Relaxed crystal structures

ScAlSi (P-62m), relaxed in r2SCAN:
{"group": "P-62m", "cell": {"a": 6.78, "c": 3.857}, "sites": [["Sc", "3f", 0.3898, 0, 0], ["Si", "1a", 0, 0, 0], ["Al", "3g", 0.7405, 0, 0.5], ["Si", "2d", "1/3", "2/3", 0.5]]}

Sc3IrAl3Si2 (P-62m), relaxed in PBEsol:
{"group": "P-62m", "cell": {"a": 6.578, "c": 4.028}, "sites": [["Sc", "3f", 0.4179, 0, 0], ["Ir", "1a", 0, 0, 0], ["Al", "3g", 0.7595, 0, 0.5], ["Si", "2d", "1/3", "2/3", 0.5]]}

Th2Au3Al4Si2 (Cmmm), relaxed in r2SCAN:
{"group": "Cmmm", "cell": {"a": 4.283, "b": 23.613, "c": 4.279}, "sites": [["Th", "4i", 0, 0.1776, 0], ["Au", "2a", 0, 0, 0], ["Au", "4j", 0, 0.3769, 0.5], ["Al", "4i", 0, 0.4374, 0], ["Al", "4j", 0, 0.0619, 0.5], ["Si", "4j", 0, 0.2736, 0.5]]}

NdCoAl4 (Pmma), relaxed in r2SCAN:
{"group": "Pmma", "cell": {"a": 7.644, "b": 4.011, "c": 6.858}, "sites": [["Nd", "2e", 0.25, 0, 0.3849], ["Co", "2e", 0.25, 0, 0.8174], ["Al", "2a", 0, 0, 0], ["Al", "2f", 0.25, 0.5, 0.0413], ["Al", "4j", 0.0712, 0.5, 0.7025]]}

LaAl2Si2 (P-3m1), relaxed in r2SCAN:
{"group": "P-3m1", "cell": {"a": 4.225, "c": 7.046}, "sites": [["La", "1a", 0, 0, 0], ["Al", "2d", "1/3", "2/3", 0.3656], ["Si", "2d", "1/3", "2/3", 0.7253]]}

MgAl2Si2 (P-3m1), relaxed in r2SCAN:
{"group": "P-3m1", "cell": {"a": 4.064, "c": 6.669}, "sites": [["Mg", "1a", 0, 0, 0], ["Al", "2d", "1/3", "2/3", 0.3661], ["Si", "2d", "1/3", "2/3", 0.7543]]}

La2Pd2Al (C2/c), relaxed in r2SCAN:
{"group": "C2/c", "cell": {"a": 10.074, "b": 5.777, "c": 8.264, "beta": 104.93}, "sites": [["La", "8f", 0.1489, 0.1466, 0.1496], ["Pd", "8f", 0.1286, 0.3703, 0.5017], ["Al", "4e", 0, 0.648, 0.25]]}

La2Pd2Al (Immm), relaxed in r2SCAN:
{"group": "Immm", "cell": {"a": 8.896, "b": 5.803, "c": 4.507}, "sites": [["La", "4f", 0.2015, 0.5, 0], ["Pd", "4h", 0, 0.2553, 0.5], ["Al", "2a", 0, 0, 0]]}
